Relaxed surfaces of NaHf2Au3O6 (C2/m)

Miller indices refer to the conventional cell with roughly a = 5.8 Å, b = 10.0 Å, c = 6.5 Å, beta = 107.4°. A slab's termination, or an adsorbate's site, needn't be the most stable one. Unless it was free, the lattice is the bulk crystal's, which may come from another functional.

A (110) slab (18 Au, 12 Hf, 6 Na and 36 O atoms), relaxed in r2SCAN:
72
Lattice="7.9793 0 0 -1.1515 9.185 0 0 0 29.369" pbc="T T F"
Na -0.003 8.745 7.53
O 2.498 1.653 7.719
O 6.502 6.998 7.924
Au 4.25 0.896 8.428
Au -0.016 5.734 8.518
O 1.503 4.46 9.03
O 4.818 9.123 9.072
Hf 1.591 2.403 9.262
Hf 5.083 7.057 9.263
O 4.516 5.11 9.646
O 1.02 0.431 9.784
Au 6.043 3.804 9.868
O 7.59 2.495 10.011
O 3.059 7.104 10.117
Au 1.445 8.34 10.085
Hf 7.136 0.603 10.644
Hf 2.667 5.167 10.591
O 2.581 3.022 10.872
O 5.943 7.651 10.932
Au 4.1 1.856 11.514
Au -0.487 6.455 11.539
O 1.152 5.362 12.035
O 5.679 0.757 12.108
Na 0.644 3.091 12.284
Na 4.043 7.669 12.311
O 0.206 0.786 12.514
O 3.644 5.349 12.489
Au 5.258 4.268 13.122
Au 0.675 8.877 13.141
O 6.789 3.079 13.777
O 2.212 7.685 13.804
Hf 6.697 0.961 13.935
Hf 2.131 5.565 13.89
O 1.736 3.59 14.374
O 5.143 8.177 14.416
Au 3.299 2.31 14.685
Au 6.713 6.902 14.685
O 4.861 1.029 14.995
O 0.303 5.628 14.953
Hf -0.099 3.658 15.434
Hf 3.315 8.239 15.479
O -0.192 1.541 15.592
O 3.233 6.12 15.565
Au 1.34 0.351 16.247
Au 4.771 4.928 16.228
O 6.392 3.834 16.855
O 1.802 8.455 16.88
Na 5.953 1.529 17.086
Na 1.403 6.136 17.058
O 0.918 3.862 17.261
O 4.294 8.442 17.334
Au 5.933 7.35 17.83
Au 2.498 2.764 17.855
O -0.497 6.154 18.437
O 4.017 1.598 18.497
Hf 7.44 4.017 18.725
Hf 2.779 8.638 18.778
Au 4.001 5.464 19.284
O 2.387 6.701 19.252
O 6.987 2.124 19.358
Au 0.554 0.815 19.501
O 5.577 4.188 19.585
O 0.93 8.695 19.723
Hf 5.007 2.217 20.107
Hf 0.363 6.747 20.106
O 5.094 0.159 20.339
O 0.628 4.682 20.297
Au 2.347 3.724 20.941
Au 5.462 8.07 20.851
O 6.924 6.807 21.445
O 4.1 2.967 21.65
Na 5.449 5.059 21.839
